Relaxed structures: amorphous SiO2/HfO2 with an oxide layer of 50% Al and 50% Be

Each slab has the added oxide between SiO2 below and HfO2 above. Learned potentials melted, quenched and relaxed it. DFT then relaxed only its middle, for up to 12 steps.

A slab (Al4Be4Hf24O106Si24), relaxed in r2SCAN:
162
Lattice="10.5 0 0 0 10.5 0 0 0 28" pbc="T T F"
O 5.676 0.878 5.07
O 5.989 3.707 5.202
O 4.788 8.552 5.285
O 7.83 5.786 5.477
O 5.156 6.067 5.832
O -0.001 6.681 5.925
Si 5.198 10.013 5.889
Si 5.959 2.256 5.952
Si 6.423 5.077 5.978
O 2.629 6.923 5.964
Si 4.192 7.309 6.192
O 2.158 2.069 6.346
O 1.403 4.589 6.341
Si 8.938 6.659 6.332
O 8.448 8.192 6.325
O 8.978 0.225 6.56
O 7.445 2.252 6.575
O 3.774 10.405 6.558
Si 1.363 6.176 6.664
O 10.113 2.678 6.868
O 6.44 9.789 6.91
Si 1.163 3.161 7.028
Si 3.377 1.341 7.142
O 4.737 2.256 7.052
Si 8.029 9.513 7.118
Si 8.837 1.728 7.172
O 6.666 4.734 7.572
O 8.926 6.031 7.842
O 4.245 7.67 7.789
O 1.363 6.406 8.292
O 6.693 7.176 8.413
Si 7.486 5.762 8.526
O 2.813 1.052 8.639
O 1.645 3.34 8.583
O 8.263 9.516 8.728
O 8.643 1.626 8.78
Si 5.213 7.354 9.03
O 0.825 8.896 9.515
Si 2.023 2.088 9.577
Si 8.352 0.299 9.719
Si 1.086 7.268 9.671
O 4.855 6.008 9.825
O 7.736 5.024 9.939
O 5.181 8.598 10.131
O 0.966 1.094 10.255
O 10.413 6.593 10.536
O 7.029 0.658 10.643
O 2.394 7.073 10.6
O 2.845 2.851 10.736
Si 0.54 10.053 10.662
O 9.439 10.346 10.811
Al 3.731 6.215 11.089
Si 7.809 4.509 11.441
O 7.913 2.92 11.629
Si 5.692 8.382 11.645
O 7.121 7.738 11.726
Si 6.988 1.619 11.947
O 1.185 9.625 12.046
Si 2.49 3.63 12.093
O 1.071 4.33 12.127
Al 0.192 5.877 12.078
O 3.643 4.839 12.229
O 5.463 2.181 12.27
O 6.534 5.09 12.28
O 8.934 5.335 12.336
O 4.596 7.239 12.346
Al 7.756 6.662 12.94
O 5.364 9.454 12.852
O 1.053 7 13.225
Be 1.287 8.664 13.181
O 7.443 0.871 13.311
O 2.979 2.559 13.261
O 9.052 7.643 13.488
Si 4.538 2.271 13.585
Hf 5.127 5.335 13.686
Al 4.221 8.324 13.885
O 2.562 8.754 14.225
O 6.618 6.498 14.38
O 4.819 1.054 14.613
O 5.002 3.519 14.627
O 0.178 9.334 14.64
Hf 6.544 10.238 14.649
O 3.889 6.58 14.668
O 1.617 4.862 14.879
Si 9.411 8.33 14.854
Hf 1.917 6.805 15.049
O 5.239 8.777 15.262
O 0.769 2.267 15.432
O 7.996 8.941 15.429
Hf 1.229 0.293 15.726
O 10.038 7.104 15.85
Si 0.926 3.806 15.864
O 9.994 4.482 16.381
Hf 6.316 7.436 16.371
O 6.473 0.672 16.484
Hf 5.034 2.049 16.545
O 3.119 1.486 16.725
O 10.253 0.075 16.892
Si 9.366 5.933 16.879
O 7.729 5.979 16.881
O 2.457 6.71 17.098
O 2.321 9.688 17.067
O 1.937 3.83 17.213
O 6.386 3.377 17.419
O 5.16 6.326 17.544
O 6.44 8.77 17.756
Be 7.682 2.918 18.271
O 9.759 6.328 18.334
Be 1.175 3.091 18.389
Hf 6.64 0.006 18.547
O 4.917 1.295 18.512
O 8.188 1.5 18.454
Hf 2.433 8.261 18.486
Hf 2.988 0.607 18.593
Hf 6.28 5.045 18.59
Hf 2.689 5.258 18.597
Hf 9.873 0.35 18.788
O 1.146 1.648 18.774
O 4.056 9.322 19.105
O 7.986 4.088 19.211
O 4.458 4.346 19.18
O 1.021 4.289 19.312
O 1.102 9.541 19.255
O 8.337 9.599 19.268
O 1.493 6.746 19.402
Be 0.083 5.944 19.489
O 2.884 0.205 20.875
O 6.383 0.209 20.875
O 9.876 0.21 20.876
O 2.885 5.455 20.874
O 6.382 5.458 20.873
O 9.876 5.459 20.874
O 2.888 2.929 21.066
O 6.388 2.932 21.071
O 9.888 2.934 21.072
O 2.889 8.18 21.067
O 6.389 8.183 21.072
O 9.887 8.184 21.072
Hf 1.138 4.046 21.358
Hf 4.638 4.047 21.358
Hf 8.137 4.049 21.361
Hf 1.139 9.296 21.359
Hf 4.639 9.297 21.36
Hf 8.137 9.3 21.363
Hf 2.888 1.46 22.458
Hf 6.388 1.462 22.461
Hf 9.887 1.463 22.461
Hf 2.889 6.709 22.457
Hf 6.388 6.71 22.46
Hf 9.887 6.713 22.459
O 1.135 0.167 22.828
O 4.639 0.167 22.831
O 8.133 0.17 22.835
O 1.135 5.417 22.826
O 4.638 5.416 22.83
O 8.133 5.419 22.833
O 1.141 2.608 22.885
O 4.636 2.608 22.885
O 8.139 2.612 22.887
O 1.14 7.858 22.884
O 4.638 7.858 22.886
O 8.139 7.861 22.887

A slab (Al4Be4Hf24O106Si24), relaxed in r2SCAN:
162
Lattice="10.5 0 0 0 10.5 0 0 0 28" pbc="T T F"
O 8.543 4.627 5.238
O 1.223 1.496 5.269
O 0.797 4.043 5.262
O 10.306 6.548 5.26
O 5.775 4.204 5.498
O 3.434 2.932 5.553
O 0.224 9.252 5.597
Si 10.056 5 5.742
Si 1.808 2.898 5.878
Si 1.114 0.074 6.05
Si 7.151 4.893 6.062
O 6.842 6.506 6.094
O 2.092 7.518 6.09
Si 0.482 7.724 6.142
O 2.669 10.062 6.103
O 4.549 8.046 6.4
Si 4.738 3.371 6.456
Si 3.081 8.616 6.737
Si 5.918 7.465 7.031
O 5.706 2.26 7.226
O 0.391 0.531 7.418
O 10.038 4.964 7.373
O 1.788 3.089 7.515
O 7.397 4.171 7.508
O 6.677 8.809 7.512
O 8.363 1.619 7.603
O 4.088 4.281 7.652
O 0.072 7.45 7.717
Si 7.131 2.637 7.993
Si 9.507 0.617 8.226
O 5.611 6.534 8.323
O 2.691 8.867 8.303
O 8.942 9.605 8.33
Si 2.647 4.184 8.387
O 1.87 5.605 8.377
Si 0.286 5.98 8.398
Si 7.537 9.067 8.858
O 6.877 2.594 9.572
O 9.892 1.201 9.676
O 7.473 7.695 9.724
Si 6.047 6.874 9.805
Si 3.333 8.571 9.836
O 2.67 3.772 9.949
O 6.641 10.018 9.86
O 10.435 6.158 9.964
O 4.643 7.633 10.218
O 3.961 9.964 10.445
O 6.477 5.541 10.53
O 2.053 7.865 10.595
Si 5.497 10.152 11.044
O 0.328 3.21 11.131
Si 0.877 6.862 11.079
Si 9.931 1.801 11.18
Si 6.845 2.317 11.168
Si 1.809 3.819 11.314
O 5.772 1.155 11.528
O 8.391 2.124 11.616
O 1.671 5.52 11.819
O 6.162 3.495 11.999
Si 6.341 5.079 12.066
O 0.074 0.774 12.198
O 10.458 7.564 12.181
O 5.678 9.278 12.421
O 2.658 3.196 12.484
O 5.031 5.803 12.6
O 7.641 5.424 12.956
Be 2.222 5.964 13.263
Be 10.388 0.334 13.611
Si 0.014 7.857 13.804
Si 5.392 8.824 13.971
Al 3.127 3.448 14.1
O 4.022 7.95 14.127
O 0.096 9.408 14.137
Al 4.791 6.341 14.217
O 1.355 6.879 14.151
O 3.206 5.284 14.283
O 6.419 7.616 14.439
Be 5.552 1.293 14.535
O 6.886 1.865 14.453
O 9.94 1.671 14.601
O 9.358 7.106 14.632
O 4.139 2.11 14.689
Hf 7.748 5.983 14.81
O 1.569 3.626 15.033
O 5.411 10.142 14.999
Al 8.293 2.226 15.295
O 5.749 5.25 15.255
Si 0.693 2.306 15.475
O 8.495 4.064 15.54
O 1.801 1.13 15.594
Be 3.31 1.291 15.68
Hf 1.885 5.977 15.978
O 1.35 7.753 16.74
O 10.433 2.776 16.83
O 8.124 1.2 16.856
O 3.675 5.983 16.936
O 3.751 0.652 17.03
O 7.547 6.15 17.022
O 0.303 5.5 17.109
O 3.863 8.664 17.112
Hf 5.549 4.857 17.216
O 7.435 9.164 17.227
O 0.178 0.004 17.338
Hf 5.501 9.809 17.29
Hf 2.05 9.657 17.396
O 4.517 3.255 17.5
Hf 9.079 4.453 17.511
Al 8.995 9.988 17.619
O 7.103 3.689 17.852
O 9.377 8.365 18.446
Hf 0.352 1.769 18.603
Hf 7.498 1.926 18.64
Hf 3.602 1.994 18.643
O 1.937 2.963 18.597
Hf 0.473 7.021 18.616
Hf 3.778 7.211 18.638
Hf 7.524 7.445 18.566
O 5.698 0.757 18.847
O 5.646 8.37 18.759
O 9.248 3.051 18.973
O 5.5 5.847 18.998
O 2.044 8.449 18.989
O 2.106 0.491 19.053
O 8.974 0.487 19.139
O 2.149 5.926 19.141
O 9.115 5.882 19.087
O 0.35 1.742 20.735
O 3.857 1.738 20.73
O 7.362 1.739 20.73
O 0.36 6.994 20.744
O 3.866 6.993 20.735
O 7.361 6.992 20.739
O 0.358 4.468 20.933
O 3.861 4.465 20.921
O 7.36 4.464 20.93
O 0.356 9.714 20.936
O 3.857 9.713 20.929
O 7.36 9.711 20.931
Hf 2.107 0.331 21.218
Hf 5.609 0.327 21.213
Hf 9.106 0.331 21.219
Hf 2.111 5.584 21.22
Hf 5.611 5.582 21.218
Hf 9.108 5.583 21.226
Hf 0.356 2.995 22.32
Hf 3.859 2.996 22.312
Hf 7.357 2.991 22.316
Hf 0.358 8.247 22.329
Hf 3.859 8.245 22.322
Hf 7.358 8.244 22.326
O 2.106 1.704 22.686
O 5.609 1.699 22.682
O 9.104 1.7 22.693
O 2.112 4.144 22.742
O 5.605 4.141 22.742
O 9.106 4.143 22.75
O 5.609 6.949 22.695
O 2.117 6.952 22.694
O 9.107 6.951 22.701
O 2.108 9.395 22.75
O 5.608 9.393 22.746
O 9.106 9.395 22.754

A slab (Al4Be4Hf24O106Si24), relaxed in r2SCAN:
162
Lattice="10.5 0 0 0 10.5 0 0 0 28" pbc="T T F"
O 4.267 8.167 5.205
O 4.216 2.88 5.333
O 5.078 5.465 5.258
O 3.462 0.288 5.448
O 9.48 2.924 5.645
O 1.594 2.156 5.727
O 6.843 3.628 5.697
O 1.657 8.867 5.844
Si 5.203 6.975 5.884
Si 3.172 1.799 6.004
Si 5.261 3.991 5.958
O 6.788 7.422 5.986
Si 3.259 9.254 5.955
O 10.28 0.239 6.08
O 8.656 5.58 6.168
O 9.494 8.159 6.216
Si 0.085 1.847 6.276
Si 8.335 3.964 6.272
Si 8.275 7.118 6.648
Si 0.212 9.227 6.567
O 4.516 6.729 7.324
O 3.715 9.208 7.526
O 3.427 1.845 7.615
O 4.916 3.97 7.571
O 0.013 2.103 7.878
O 8.313 3.641 7.852
O 0.502 9.185 8.186
O 8.092 7.309 8.268
Si 3.869 7.798 8.323
Si 4.4 2.756 8.544
Si 9.313 2.744 8.746
O 2.362 7.375 8.751
O 5.733 1.923 8.939
O 9.928 5.373 8.895
O 8.363 1.452 9.147
Si 9.133 6.67 9.357
Si 1.135 8.282 9.399
O 4.943 8.08 9.527
Si 6.923 1.339 9.839
O 3.65 3.307 9.869
Be 0.143 4.559 9.941
O 10.293 7.607 9.953
O 6.621 10.25 10.016
O 3.938 10.494 10.141
O 9.747 3.24 10.217
Si 5.219 9.464 10.3
O 1.466 4.673 10.517
O 8.177 6.471 10.625
O 1.694 8.904 10.798
Si 2.825 4.106 11.033
O 7.191 2.281 11.263
Be 8.737 2.907 11.384
O 3.738 5.393 11.507
O 6.335 5.175 11.736
Si 3.984 0.201 11.789
O 5.061 9.422 11.941
O 4.619 1.621 12.031
Si 7.802 5.803 11.988
O 8.752 4.431 12.186
Si 1.443 9.383 12.329
O 0.056 10.279 12.318
O 2.588 3.229 12.428
Si 4.958 5.433 12.53
O 2.647 10.442 12.621
Al 5.955 2.435 12.677
O 9.41 2.22 12.838
O 4.922 3.926 13.322
O 7.873 6.756 13.252
Si 10.023 0.767 13.466
O 1.464 8.307 13.546
Si 9.068 3.68 13.634
O 5.024 6.611 13.595
Si 3.337 3.527 13.845
O 6.359 1.523 14.043
O 8.844 0.121 14.32
Al 6.541 7.247 14.268
O 0.818 1.141 14.406
O 7.697 3.73 14.411
O 10.337 4.174 14.372
O 2.686 4.896 14.447
O 6.361 8.895 14.725
Hf 7.029 0.145 15.113
O 3.595 2.52 15.054
Al 1.157 4.798 15.266
Al 1.335 7.965 15.254
O 6.646 6.022 15.591
Be 7.136 4.468 15.65
O 0.515 6.422 15.727
Si 1.105 0.478 15.86
O 0.474 9.422 15.857
O 2.598 0.441 16.475
O 1.14 3.608 16.588
O 5.844 3.941 16.555
Hf 4.864 5.901 16.615
O 2.616 8.062 16.576
O 5.323 0.727 16.751
O 10.402 1.12 16.783
O 7.954 0.479 16.944
O 8.332 4.378 16.885
Hf 4.241 2.583 16.983
O 5.193 7.863 17.017
O 8.168 7.99 16.994
O 3.462 4.556 17.09
Hf 9.376 6.25 17.236
Hf 4.115 9.578 17.204
Hf 9.557 9.652 17.509
Hf 9.905 2.949 17.551
O 10.43 7.756 18.012
O 10.489 4.94 18.267
O 5.736 5.894 18.411
Hf 6.753 0.782 18.523
Hf 6.923 4.191 18.482
Hf 1.951 4.254 18.477
Hf 6.774 7.835 18.466
O 5.746 2.545 18.611
Hf 1.791 7.983 18.558
O 5.69 9.6 18.683
O 3.159 2.628 18.782
O 0.573 10.036 18.757
O 8.305 2.597 18.914
O 8.172 6.146 18.937
O 3.152 9.434 18.924
O 0.58 2.436 19.004
O 2.652 6.186 18.96
O 8.215 9.598 19.053
Be 0.96 0.941 19.307
O 1.817 0.85 20.627
O 7.067 0.847 20.628
O 1.817 4.347 20.629
O 7.065 4.349 20.629
O 1.817 7.849 20.627
O 7.067 7.844 20.627
O 4.345 0.849 20.828
O 9.597 0.845 20.827
O 9.595 4.343 20.828
O 4.345 4.351 20.828
O 4.346 7.849 20.826
O 9.595 7.846 20.825
Hf 3.234 2.599 21.112
Hf 8.484 2.594 21.113
Hf 3.234 6.1 21.112
Hf 8.484 6.095 21.112
Hf 3.234 9.598 21.112
Hf 8.485 9.597 21.112
Hf 0.573 0.844 22.215
Hf 5.82 0.847 22.215
Hf 0.571 4.343 22.215
Hf 5.819 4.348 22.216
Hf 0.57 7.844 22.214
Hf 5.822 7.847 22.214
O 1.868 2.596 22.585
O 4.674 2.601 22.64
O 7.115 2.596 22.584
O 9.927 2.594 22.64
O 1.868 6.098 22.586
O 4.677 6.101 22.639
O 7.119 6.1 22.587
O 9.928 6.095 22.637
O 1.868 9.596 22.585
O 4.676 9.597 22.639
O 7.117 9.6 22.584
O 9.927 9.595 22.639

A slab (Al4Be4Hf24O106Si24), relaxed in r2SCAN:
162
Lattice="10.5 0 0 0 10.5 0 0 0 28" pbc="T T F"
O 6.141 0.869 5.33
O 5.346 5.989 5.508
O 4.824 8.987 5.451
O 8.602 1.873 5.617
O 6.362 3.542 5.556
O 3.577 0.885 5.95
Si 7.016 2.098 5.957
Si 4.957 0.007 6.058
O 0.947 1.643 6.091
O 10.083 3.88 6.08
O 9.335 6.486 6.141
Si 5.143 7.518 6.118
O 1.465 5.712 6.184
Si 9.977 2.309 6.425
Si 5.979 4.816 6.486
Si 10.425 5.354 6.636
O 6.708 7.78 6.598
O 1.809 9.721 6.742
Si 2.174 0.802 6.771
Si 7.979 6.825 7.016
O 3.753 7.246 6.981
O 7.331 5.355 7.205
Si 2.366 6.455 7.335
O 6.782 2.084 7.569
O 5.356 10.391 7.655
O 5.014 4.557 7.767
O 1.222 7.476 7.88
O 9.706 1.882 7.972
Si 1.21 9.049 8.09
O 10.347 5.186 8.251
O 8.545 7.534 8.336
Si 6.513 0.741 8.426
O 2.41 1.189 8.367
O 10.334 9.829 8.365
O 7.905 10.429 8.445
O 2.702 5.34 8.462
Si 9.359 0.531 8.806
Si 4.13 4.897 9.083
O 2.212 9.29 9.34
Si 8.051 6.92 9.748
Si 2.538 0.31 9.754
Si 0.13 5.562 9.845
O 4.581 6.299 9.832
O 6.16 1.143 9.95
O 7.024 5.641 9.954
O 4.022 3.779 10.245
O 9.329 1.049 10.316
O 1.277 6.571 10.323
O 6.918 7.984 10.294
O 9.353 6.378 10.495
O 3.889 0.258 10.603
Si 5.927 6.678 10.637
O 1.403 0.837 10.756
O 0.267 4.188 10.792
Si 5.273 0.784 11.253
Si 10.446 0.781 11.434
Si 3.91 3.425 11.837
Be 1.198 6.812 11.769
O 10.064 9.872 12.047
O 4.888 2.157 12.084
O 2.344 3.148 12.198
Si 0.757 3.468 12.152
O 5.783 6.764 12.196
O 5.976 10.274 12.282
O 10.491 2.061 12.444
O 1.856 5.788 12.704
O 4.333 4.599 12.903
O 0.103 7.254 12.961
Be 5.376 5.942 13.348
Al 9.774 8.811 13.324
Be 3.175 5.569 13.428
O 0.18 4.249 13.589
Al 6.499 9.584 13.78
Si 0.573 5.923 13.921
O 8.055 8.486 13.87
O 8.301 2.555 14.166
O 4.105 6.549 14.16
O 2.695 8.782 14.429
Be 6.958 1.982 14.491
O 6.616 5.849 14.508
O 0.106 9.571 14.633
Al 7.962 6.964 14.814
O 5.397 8.673 14.78
O 6.653 0.499 14.866
O 9.57 6.053 14.909
Si 3.991 7.948 14.951
O 1.743 5.893 15.057
Si 1.595 9.777 15.123
Hf 9.591 3.311 15.272
O 2.244 0.746 15.35
O 5.955 2.832 15.363
Hf 6.011 4.638 15.977
O 8.143 4.388 16.445
O 3.711 7.488 16.534
O 4.091 4.76 16.645
O 7.951 7.244 16.618
Hf 5.955 1.005 16.748
O 10.335 1.921 16.672
O 0.457 4.444 16.71
O 1.569 9.401 16.725
O 7.809 1.945 16.961
O 4.13 2.05 17.016
Hf 2.315 5.813 16.953
O 0.632 7.027 17.113
Hf 9.495 5.902 17.218
Hf 2.735 0.569 17.321
O 4.538 10.056 17.3
Al 9.04 0.765 17.544
O 7.303 10.178 17.605
O 6.067 4.459 18.083
O 9.657 9.698 18.108
Hf 0.557 3.179 18.347
Hf 7.74 8.417 18.32
Hf 7.696 3.305 18.444
Hf 4.192 3.47 18.361
Hf 4.063 8.402 18.392
Hf 0.777 8.555 18.406
O 2.321 4.37 18.454
O 9.396 4.468 18.721
O 2.178 1.882 18.783
O 5.939 2.017 18.843
O 2.519 7.078 18.807
O 5.919 7.607 18.79
O 9.355 7.207 18.88
O 2.491 9.684 18.893
O 9.371 1.86 18.953
O 0.656 3.116 20.523
O 4.149 3.119 20.521
O 7.657 3.115 20.519
O 0.655 8.365 20.517
O 4.15 8.368 20.517
O 7.657 8.366 20.515
O 0.659 0.589 20.712
O 4.157 0.593 20.711
O 7.659 0.591 20.713
O 0.66 5.838 20.713
O 4.157 5.842 20.712
O 7.66 5.84 20.707
Hf 2.407 1.71 21.005
Hf 5.909 1.708 21.003
Hf 9.41 1.707 21.005
Hf 2.408 6.959 21.004
Hf 5.91 6.957 20.999
Hf 9.41 6.957 21
Hf 0.659 4.372 22.106
Hf 4.158 4.375 22.104
Hf 7.66 4.374 22.1
Hf 0.658 9.621 22.102
Hf 4.157 9.624 22.102
Hf 7.659 9.62 22.1
O 2.409 0.274 22.531
O 5.908 0.272 22.53
O 9.409 0.27 22.532
O 2.407 3.082 22.477
O 5.907 3.083 22.471
O 9.409 3.08 22.475
O 2.41 5.525 22.534
O 5.911 5.523 22.527
O 9.407 5.523 22.529
O 2.405 8.332 22.473
O 5.908 8.331 22.467
O 9.407 8.329 22.47

A slab (Al4Be4Hf24O106Si24), relaxed in r2SCAN:
162
Lattice="10.5 0 0 0 10.5 0 0 0 28" pbc="T T F"
O 1.266 4.502 5.32
O 0.423 7.21 5.428
O 9.204 5.132 5.497
O 2.024 1.841 5.645
O 6.231 4.824 5.685
O 1.295 9.807 5.713
O 7.524 7.031 5.753
O 6.347 9.361 5.835
Si 0.225 5.643 5.884
O 9.134 9.117 5.868
O 3.734 3.728 6.029
Si 2.143 3.384 6.149
Si 7.704 5.474 6.091
Si 0.193 8.676 6.153
O 3.873 10.435 6.237
Si 7.675 8.526 6.315
Si 2.305 0.413 6.379
Si 4.957 4.532 6.713
Si 5.14 9.681 6.91
O 4.251 5.845 7.352
O 0.579 5.734 7.478
O 7.866 5.01 7.64
O 4.654 8.32 7.649
O 1.551 3.405 7.691
O 0.396 8.59 7.745
O 5.615 3.677 7.93
O 7.579 8.41 7.94
O 2.048 0.667 7.962
O 5.914 10.472 8.112
O 7.849 2.363 8.379
Si 4.088 7.032 8.439
Si 7.139 3.821 8.459
Si 1.022 4.642 8.603
O 10.204 1.111 8.781
O 2.556 7.418 8.789
Si 7.001 9.549 8.935
Si 1.189 8.236 9.093
Si 1.155 0.636 9.263
Si 8.757 1.47 9.389
O 10.193 4.29 9.488
O 8.079 0.036 9.596
O 2.271 5.001 9.61
O 4.897 6.794 9.811
O 1.307 9.647 9.88
O 7.426 4.302 9.962
O 0.382 7.314 10.217
O 6.365 8.831 10.222
O 1.751 1.636 10.356
Si 8.934 3.992 10.525
O 8.974 2.357 10.732
Si 5.3 7.873 10.96
Si 2.666 4.958 11.209
O 4.064 8.86 11.414
O 3.152 3.442 11.495
Si 2.65 1.938 11.63
O 8.987 4.83 11.836
Si 0.677 6.927 11.766
O 3.888 0.926 11.897
O 1.187 5.373 11.877
O 3.723 5.893 11.933
O 5.988 7.392 12.367
O 1.786 7.92 12.385
Si 4.123 9.98 12.573
O 9.954 6.978 12.908
O 1.694 1.881 12.953
Be 9.571 5.423 13.012
O 7.989 9.053 13.102
Be 4.327 5.677 13.333
O 5.45 9.738 13.443
Si 6.547 8.498 13.472
O 5.081 4.331 13.749
O 0.285 9.633 13.702
O 2.842 9.907 13.716
Si 1.617 8.745 13.758
Al 1.024 3.302 13.875
Al 9.423 8.55 13.867
O 2.422 4.251 14.134
O 10.023 4.274 14.061
Be 3.842 3.489 14.387
Al 2.193 0.993 14.662
O 3.922 6.402 14.761
O 3.711 1.932 14.853
O 8.023 2.377 14.888
O 6.637 7.796 14.922
Si 8.757 3.788 15.019
O 7.693 5.015 14.997
O 0.818 2.103 15.119
O 1.589 7.836 15.065
Al 5.881 4.655 15.279
Be 2.91 5.178 15.278
O 9.343 8.096 15.563
O 4.053 4.209 15.992
O 2.04 0.276 16.367
O 6.137 3.324 16.519
O 9.45 3.489 16.529
Hf 7.728 7.191 16.491
O 2.107 5.646 16.59
O 5.966 0.82 16.746
O 5.981 5.897 16.653
Hf 4.094 6.949 16.724
O 9.357 0.769 16.826
Hf 4.323 2.217 16.815
O 9.456 6.081 16.831
Hf 0.678 7.221 16.766
Hf 7.664 1.974 16.89
Hf 0.535 2.019 17.093
O 5.19 8.472 17.25
O 2.412 2.684 17.292
O 2.601 8.071 17.516
O 7.733 8.761 17.81
O 0.331 8.757 18.011
Hf 2.238 9.894 18.138
Hf 5.925 9.965 18.21
Hf 2.432 4.457 18.289
Hf 6.003 4.594 18.297
Hf 9.405 4.73 18.299
Hf 9.29 9.942 18.29
O 7.73 3.399 18.419
O 4.059 0.431 18.54
O 0.511 3.479 18.525
O 4.39 3.365 18.559
O 4.119 5.918 18.585
O 0.649 0.687 18.727
O 7.61 0.699 18.749
O 0.696 5.999 18.717
O 7.621 5.991 18.702
O 2.385 4.808 20.364
O 5.888 4.799 20.367
O 9.384 4.803 20.364
O 2.38 10.054 20.364
O 5.886 10.05 20.369
O 9.376 10.053 20.367
O 2.383 7.33 20.55
O 2.385 2.078 20.566
O 5.885 2.075 20.573
O 9.383 2.079 20.568
O 5.882 7.324 20.558
O 9.38 7.328 20.554
Hf 0.631 6.213 20.842
Hf 4.13 6.211 20.848
Hf 7.632 6.209 20.848
Hf 0.632 0.964 20.853
Hf 4.133 0.964 20.86
Hf 7.634 0.961 20.861
Hf 2.381 8.794 21.943
Hf 5.883 8.791 21.948
Hf 9.381 8.792 21.946
Hf 2.385 3.55 21.95
Hf 5.886 3.546 21.954
Hf 9.386 3.549 21.952
O 0.634 4.839 22.315
O 4.132 4.837 22.32
O 7.637 4.836 22.322
O 0.628 10.083 22.319
O 4.128 10.082 22.322
O 7.63 10.08 22.328
O 0.636 2.398 22.381
O 4.134 2.398 22.387
O 7.636 2.396 22.389
O 0.633 7.643 22.37
O 4.129 7.642 22.374
O 7.631 7.64 22.375

A slab (Al4Be4Hf24O106Si24), relaxed in r2SCAN:
162
Lattice="10.5 0 0 0 10.5 0 0 0 28" pbc="T T F"
O 4.432 2.27 5.226
O 1.666 3.479 5.343
O 6.175 0.134 5.511
O 7.003 2.709 5.643
O 9.395 3.806 5.57
O 8.606 9.774 5.894
Si 5.783 1.675 5.953
Si 3.135 2.977 5.959
O 7.207 5.324 6.186
O 6.801 7.912 6.168
O 0.163 8.031 6.217
Si 0.353 3.848 6.294
Si 7.929 3.869 6.296
Si 7.053 9.508 6.337
O 0.58 0.2 6.451
O 3.737 4.37 6.524
Si 10.016 9.482 6.634
O 2.503 6.864 6.67
O 0.433 5.36 6.911
O 2.725 1.775 6.964
Si 6.63 6.561 7.073
Si 0.928 6.899 7.124
Si 3.577 5.791 7.269
O 0.365 2.667 7.441
O 5.041 6.431 7.361
Si 1.262 1.297 7.454
O 5.627 1.62 7.587
O 8.175 3.65 7.883
O 6.676 9.743 7.91
O 9.646 9.429 8.202
O 7.392 6.573 8.517
Si 6.426 0.661 8.645
O 2.892 5.455 8.701
O 0.65 7.372 8.679
O 1.536 0.612 8.882
O 7.923 1.244 8.908
Si 8.068 2.839 9.261
Si 10.194 8.484 9.387
O 5.637 0.466 10.026
O 6.658 3.354 9.969
Si 7.933 6.705 10.035
O 9.428 3.154 10.101
Si 2.884 4.951 10.204
O 8.86 8.019 10.174
O 3.891 3.646 10.397
O 0.654 9.21 10.44
Si 1.185 0.242 10.486
O 1.271 4.693 10.486
O 9.022 5.571 10.531
Si 10.165 4.422 10.828
O 6.541 6.859 10.866
Si 5.409 3.47 11.021
O 3.706 6.153 10.966
O 0.061 1.041 11.322
O 2.539 0.157 11.457
Si 6.196 0.725 11.533
O 7.779 0.881 11.534
Si 5.206 6.299 11.613
O 5.506 2.18 12.002
O 5.655 4.768 11.961
Al 9.203 1.128 12.423
O 10.299 4.095 12.407
O 5.756 10.149 12.591
O 4.949 7.251 12.883
Si 2.437 0.241 13.081
O 1.678 1.544 13.48
O 8.477 2.562 13.473
O 1.571 9.4 13.702
Si 9.584 3.774 13.819
O 9.415 10.483 13.828
Be 7.01 2.646 14.137
Be 0.093 9.43 14.117
O 3.736 10.276 14.101
O 8.831 5.09 14.313
Al 5.651 10.465 14.276
O 3.992 5.278 14.355
Si 4.645 6.726 14.386
Be 1.649 2.607 14.518
Be 2.901 8.979 14.467
O 6.351 3.965 14.672
O 6.227 1.546 14.897
O 0.14 3.089 14.857
Al 4.537 3.81 15.018
O 3.479 7.702 15.025
O 7.023 9.522 14.955
O 3.07 2.83 15.14
Al 7.33 5.392 15.094
O 6.164 6.765 15.063
O 9.767 8.642 15.191
Si 8.572 9.843 15.197
O 8.753 0.386 16.484
O 7.829 5.811 16.737
O 1.344 1.02 16.833
O 8.262 3.086 16.815
O 4.82 3.532 16.772
O 1.434 8.806 16.8
O 1.317 6.293 16.91
O 4.82 8.73 16.928
O 4.694 0.999 17
O 1.292 3.491 17.04
O 4.681 6.21 17.043
Hf 6.423 2.222 17.061
Hf 10.146 2.312 17.112
Hf 10.248 7.662 17.119
O 8.278 8.372 17.127
Hf 2.993 2.316 17.206
Hf 3.064 7.546 17.249
Hf 6.44 7.485 17.251
Hf 8.224 4.744 18.413
Hf 1.247 4.936 18.42
Hf 8.332 9.992 18.443
Hf 4.793 10.1 18.432
Hf 1.358 10.195 18.38
Hf 4.768 4.864 18.48
O 6.481 3.675 18.599
O 9.972 3.739 18.612
O 10.17 9.001 18.628
O 6.73 1 18.662
O 3.083 3.76 18.668
O 9.935 6.279 18.73
O 3.052 9.002 18.706
O 6.528 8.994 18.736
O 9.993 1.042 18.782
O 2.983 1.037 18.895
O 2.974 6.291 18.911
O 6.533 6.261 18.904
O 1.276 5.146 20.532
O 4.775 5.149 20.53
O 8.285 5.147 20.532
O 1.278 10.396 20.531
O 4.779 10.4 20.531
O 8.285 10.396 20.532
O 1.277 2.424 20.728
O 4.774 2.427 20.724
O 8.274 2.424 20.729
O 1.274 7.674 20.731
O 4.773 7.676 20.728
O 8.271 7.673 20.73
Hf 3.025 1.313 21.015
Hf 6.523 1.315 21.016
Hf 10.026 1.311 21.015
Hf 3.023 6.564 21.017
Hf 6.522 6.563 21.018
Hf 10.023 6.561 21.018
Hf 1.277 3.898 22.116
Hf 4.774 3.899 22.115
Hf 8.278 3.898 22.116
Hf 1.274 9.149 22.117
Hf 4.774 9.149 22.116
Hf 8.275 9.147 22.117
O 3.026 2.752 22.541
O 6.522 2.753 22.541
O 10.026 2.752 22.539
O 3.024 5.194 22.489
O 6.525 5.192 22.487
O 10.027 5.192 22.491
O 3.025 8.003 22.542
O 6.52 8.002 22.544
O 10.022 8.001 22.541
O 3.024 10.444 22.488
O 6.526 10.443 22.486
O 10.026 10.441 22.489
